Relaxed structures: Fm-3m Pt(111) on Pm-3m TbZn(111)

13 cells of Pt(111) on 4 of TbZn(111), with [4-1-3] along [10-1]; the film is strained by +0.0% and +0.0% in the plane and +0.2% along its normal. The learned potential PET-MAD placed the film on the substrate, for up to three pairs of terminations. DFT then relaxed up to 6 Å on each side of the interface, with the rest of the substrate held and the rest of the film rigid, and the same atoms of each slab alone.

The interface (Pt78Tb24Zn24), relaxed in r2SCAN+rVV10:
126
Lattice="10.0303 0 0 -5.0151 8.6865 0 0 0 38.4" pbc="T T F"
Zn 0 2.895 7.077
Zn 5.016 2.895 7.077
Zn -2.507 7.238 7.077
Zn 2.508 7.238 7.077
Tb 2.508 1.445 7.727
Tb 7.524 1.445 7.727
Tb 0.001 5.789 7.727
Tb 5.016 5.789 7.727
Zn 2.506 4.341 8.655
Zn 7.521 4.341 8.655
Zn -0.002 8.684 8.655
Zn 5.013 8.684 8.655
Tb -0.001 2.893 9.827
Tb 5.014 2.893 9.827
Tb -2.508 7.236 9.827
Tb 2.507 7.236 9.827
Zn 2.509 1.449 10.816
Zn 7.524 1.449 10.816
Zn 0.001 5.793 10.816
Zn 5.017 5.793 10.816
Tb 0 0 11.848
Tb 5.015 0 11.848
Tb -2.508 4.343 11.848
Tb 2.508 4.343 11.848
Zn -2.496 7.241 12.633
Zn 5.039 2.909 12.888
Zn 2.542 7.273 12.915
Zn -0.048 2.816 13.055
Tb 0.094 5.774 13.845
Tb 2.623 1.571 13.905
Tb 4.943 5.667 13.862
Tb 7.385 1.461 14.056
Zn -0.024 0.251 14.801
Zn 2.51 4.365 14.804
Zn 7.518 4.334 15.03
Zn -0.017 8.599 15.287
Tb -2.685 7.258 15.416
Tb 2.75 7.378 16.045
Tb -0.172 2.968 16.162
Tb 5.215 2.773 16.486
Zn 2.823 1.059 16.816
Zn -0.366 6.016 16.751
Zn 5.29 5.831 16.87
Zn 7.637 1.384 17.611
Tb 2.476 4.319 17.729
Pt -2.358 7.377 18.004
Tb 0.331 0.348 18.519
Tb -2.574 4.52 18.486
Pt 3.682 6.742 18.542
Tb 0.252 8.363 18.732
Pt 0.066 4.478 18.783
Pt 3.691 2.095 18.932
Pt 4.83 4.421 19.09
Pt 6.192 2.195 19.601
Pt -1.186 2.374 19.767
Pt 6.05 6.571 19.93
Pt 1.404 2.665 20.049
Pt 1.665 6.156 20.032
Pt 2.739 8.629 20.006
Pt 2.52 0.193 20.212
Pt -1.092 6.423 20.154
Pt 4.321 2.241 21.737
Pt 5.07 4.908 21.924
Pt 7.027 2.92 22.07
Pt -0.269 3.554 22.107
Pt 2.448 4.248 22.091
Pt 3.206 6.933 22.133
Pt 6.244 0.298 22.197
Pt 8.977 0.933 22.21
Pt -2.331 5.499 22.269
Pt 0.478 6.175 22.349
Pt -4.126 7.622 22.295
Pt 1.707 1.54 22.387
Pt -1.331 8.167 22.39
Pt 5.527 3.361 24.341
Pt -1.793 3.964 24.442
Pt 3.613 5.366 24.404
Pt 4.779 0.733 24.479
Pt 7.447 1.364 24.49
Pt 0.136 1.996 24.501
Pt 2.916 2.717 24.456
Pt 0.942 4.627 24.493
Pt 6.267 5.973 24.501
Pt 1.673 7.375 24.492
Pt 4.357 8.024 24.469
Pt -1.024 6.62 24.553
Pt -2.937 8.674 24.557
Pt 0.557 0.438 26.733
Pt 3.258 1.106 26.733
Pt 5.958 1.774 26.733
Pt -1.372 2.442 26.733
Pt 1.329 3.11 26.733
Pt 4.029 3.778 26.733
Pt 6.73 4.447 26.733
Pt -0.6 5.115 26.733
Pt 2.1 5.783 26.733
Pt 4.801 6.451 26.733
Pt -2.529 7.119 26.733
Pt 0.171 7.788 26.733
Pt 2.872 8.456 26.733
Pt 6.345 0.214 28.986
Pt 9.045 0.883 28.986
Pt 1.715 1.551 28.986
Pt 4.416 2.219 28.986
Pt 7.116 2.887 28.986
Pt -0.214 3.555 28.986
Pt 2.487 4.223 28.986
Pt 5.187 4.892 28.986
Pt -2.143 5.56 28.986
Pt 0.558 6.228 28.986
Pt 3.258 6.896 28.986
Pt -4.072 7.564 28.986
Pt -1.371 8.233 28.986
Pt 4.798 0.66 31.278
Pt 7.499 1.329 31.278
Pt 0.169 1.997 31.278
Pt 2.869 2.665 31.278
Pt 5.57 3.333 31.278
Pt -1.76 4.001 31.278
Pt 0.94 4.67 31.278
Pt 3.641 5.338 31.278
Pt 6.341 6.006 31.278
Pt -0.989 6.674 31.278
Pt 1.712 7.342 31.278
Pt 4.412 8.011 31.278
Pt -2.917 8.679 31.278

The strained slab of Fm-3m Pt(111) alone (Pt78), relaxed in r2SCAN+rVV10:
78
Lattice="10.0303 0 0 -5.0151 8.6865 0 0 0 25.6" pbc="T T F"
Pt 0.509 0.456 7.13
Pt 3.209 1.124 7.13
Pt 5.909 1.792 7.13
Pt -1.42 2.461 7.13
Pt 1.28 3.129 7.13
Pt 3.981 3.797 7.13
Pt 6.681 4.465 7.13
Pt -0.649 5.133 7.13
Pt 2.052 5.801 7.13
Pt 4.752 6.47 7.13
Pt -2.578 7.138 7.13
Pt 0.123 7.806 7.13
Pt 2.823 8.474 7.13
Pt 6.297 0.23 9.422
Pt 8.997 0.898 9.422
Pt 1.667 1.567 9.422
Pt 4.368 2.235 9.422
Pt 7.068 2.903 9.422
Pt -0.262 3.571 9.422
Pt 2.439 4.239 9.422
Pt 5.139 4.908 9.422
Pt -2.191 5.576 9.422
Pt 0.51 6.244 9.422
Pt 3.21 6.912 9.422
Pt -4.12 7.58 9.422
Pt -1.419 8.249 9.422
Pt 2.054 0.008 11.674
Pt 4.754 0.676 11.674
Pt 7.454 1.344 11.674
Pt 0.125 2.012 11.674
Pt 2.825 2.681 11.674
Pt 5.526 3.349 11.674
Pt -1.804 4.017 11.674
Pt 0.896 4.685 11.674
Pt 3.597 5.353 11.674
Pt 6.297 6.021 11.674
Pt -1.033 6.69 11.674
Pt 1.668 7.358 11.674
Pt 4.368 8.026 11.674
Pt 0.514 0.454 13.925
Pt 3.214 1.122 13.925
Pt 5.915 1.79 13.925
Pt -1.415 2.458 13.925
Pt 1.285 3.127 13.925
Pt 3.986 3.795 13.925
Pt 6.686 4.463 13.925
Pt -0.644 5.131 13.925
Pt 2.057 5.799 13.925
Pt 4.757 6.468 13.925
Pt -2.573 7.136 13.925
Pt 0.128 7.804 13.925
Pt 2.828 8.472 13.925
Pt 6.301 0.231 16.178
Pt 9.002 0.899 16.178
Pt 1.672 1.567 16.178
Pt 4.372 2.235 16.178
Pt 7.073 2.904 16.178
Pt -0.257 3.572 16.178
Pt 2.443 4.24 16.178
Pt 5.144 4.908 16.178
Pt -2.186 5.576 16.178
Pt 0.514 6.245 16.178
Pt 3.215 6.913 16.178
Pt -4.115 7.581 16.178
Pt -1.415 8.249 16.178
Pt 2.054 0.009 18.47
Pt 4.755 0.677 18.47
Pt 7.455 1.345 18.47
Pt 0.125 2.013 18.47
Pt 2.826 2.681 18.47
Pt 5.526 3.35 18.47
Pt -1.803 4.018 18.47
Pt 0.897 4.686 18.47
Pt 3.598 5.354 18.47
Pt 6.298 6.022 18.47
Pt -1.032 6.691 18.47
Pt 1.669 7.359 18.47
Pt 4.369 8.027 18.47

The interface (Pt78Tb24Zn24), relaxed in r2SCAN+rVV10:
126
Lattice="10.0303 0 0 -5.0151 8.6865 0 0 0 38.4" pbc="T T F"
Tb 2.504 4.341 7.08
Tb 7.52 4.341 7.08
Tb -0.003 8.684 7.08
Tb 5.012 8.684 7.08
Zn -0.001 2.892 7.969
Zn 5.014 2.892 7.969
Zn -2.509 7.236 7.969
Zn 2.507 7.236 7.969
Tb 2.51 1.445 9.02
Tb 7.525 1.445 9.02
Tb 0.002 5.789 9.02
Tb 5.018 5.789 9.02
Zn 0.002 0.001 10.044
Zn 5.018 0.001 10.044
Zn -2.505 4.344 10.044
Zn 2.51 4.344 10.044
Tb -0.001 2.893 11.095
Tb 5.014 2.893 11.095
Tb -2.509 7.237 11.095
Tb 2.506 7.237 11.095
Zn 2.508 1.448 12.105
Zn 7.523 1.448 12.105
Zn 0 5.791 12.105
Zn 5.015 5.791 12.105
Tb 10.022 0.001 13.096
Tb -2.496 4.341 13.105
Tb 2.499 4.362 13.102
Tb -0.012 8.671 13.104
Zn 5.015 2.893 14.091
Zn 0.1 2.857 14.269
Zn -2.582 7.173 14.252
Zn 2.483 7.327 14.268
Tb -0.005 5.783 15.03
Tb 2.576 1.407 15.067
Tb 7.522 1.518 15.064
Tb 4.942 5.753 15.065
Zn 10.021 0.007 16.101
Zn 2.178 4.059 16.169
Zn -2.602 4.766 16.181
Zn 0.417 8.529 16.184
Tb 5.012 2.887 17.501
Tb -0.61 2.848 17.609
Tb 2.854 6.728 17.607
Tb -2.25 7.79 17.604
Zn -0.003 5.79 17.917
Zn 7.094 0.855 17.966
Zn 2.209 2.117 17.967
Zn 5.742 5.704 17.969
Pt 4.996 8.676 18.593
Pt 5.406 1.327 19.883
Pt 3.466 3.324 19.889
Pt 6.165 4.002 19.885
Pt -1.171 4.652 19.873
Pt 1.564 5.351 19.874
Pt -0.414 7.374 19.868
Pt 2.662 0.652 19.957
Pt 8.131 1.976 19.961
Pt 0.775 2.659 19.983
Pt 4.244 6.026 19.962
Pt -3.119 6.687 19.979
Pt 2.322 8.027 19.979
Pt 8.522 0.436 22.209
Pt 1.136 1.082 22.206
Pt 3.855 1.777 22.238
Pt 6.556 2.442 22.234
Pt -0.772 3.119 22.24
Pt 4.628 4.441 22.24
Pt -2.705 5.117 22.25
Pt -0.006 5.792 22.219
Pt 2.692 6.454 22.24
Pt 5.379 7.153 22.205
Pt -1.929 7.792 22.238
Pt 1.925 3.789 22.258
Pt 0.769 8.457 22.256
Pt 4.266 0.22 24.506
Pt 6.971 0.882 24.509
Pt -0.356 1.554 24.487
Pt 2.338 2.223 24.508
Pt 5.043 2.89 24.508
Pt 7.739 3.555 24.5
Pt 0.404 4.231 24.509
Pt 3.116 4.897 24.504
Pt 5.813 5.567 24.507
Pt -1.515 6.235 24.504
Pt 1.182 6.895 24.506
Pt 3.882 7.571 24.488
Pt -3.452 8.235 24.483
Pt 2.751 0.66 26.746
Pt 5.451 1.329 26.746
Pt 8.152 1.997 26.746
Pt 0.822 2.665 26.746
Pt 3.522 3.333 26.746
Pt 6.223 4.001 26.746
Pt -1.107 4.669 26.746
Pt 1.594 5.338 26.746
Pt 4.294 6.006 26.746
Pt -3.036 6.674 26.746
Pt -0.335 7.342 26.746
Pt 2.365 8.01 26.746
Pt -4.965 8.679 26.746
Pt 8.538 0.437 28.998
Pt 1.209 1.105 28.998
Pt 3.909 1.774 28.998
Pt 6.609 2.442 28.998
Pt -0.72 3.11 28.998
Pt 1.98 3.778 28.998
Pt 4.681 4.446 28.998
Pt -2.649 5.114 28.998
Pt 0.051 5.783 28.998
Pt 2.752 6.451 28.998
Pt 5.452 7.119 28.998
Pt -1.878 7.787 28.998
Pt 0.823 8.455 28.998
Pt 4.292 0.215 31.291
Pt 6.992 0.883 31.291
Pt -0.338 1.551 31.291
Pt 2.363 2.22 31.291
Pt 5.063 2.888 31.291
Pt 7.764 3.556 31.291
Pt 0.434 4.224 31.291
Pt 3.134 4.892 31.291
Pt 5.835 5.561 31.291
Pt -1.495 6.229 31.291
Pt 1.205 6.897 31.291
Pt 3.906 7.565 31.291
Pt -3.424 8.233 31.291
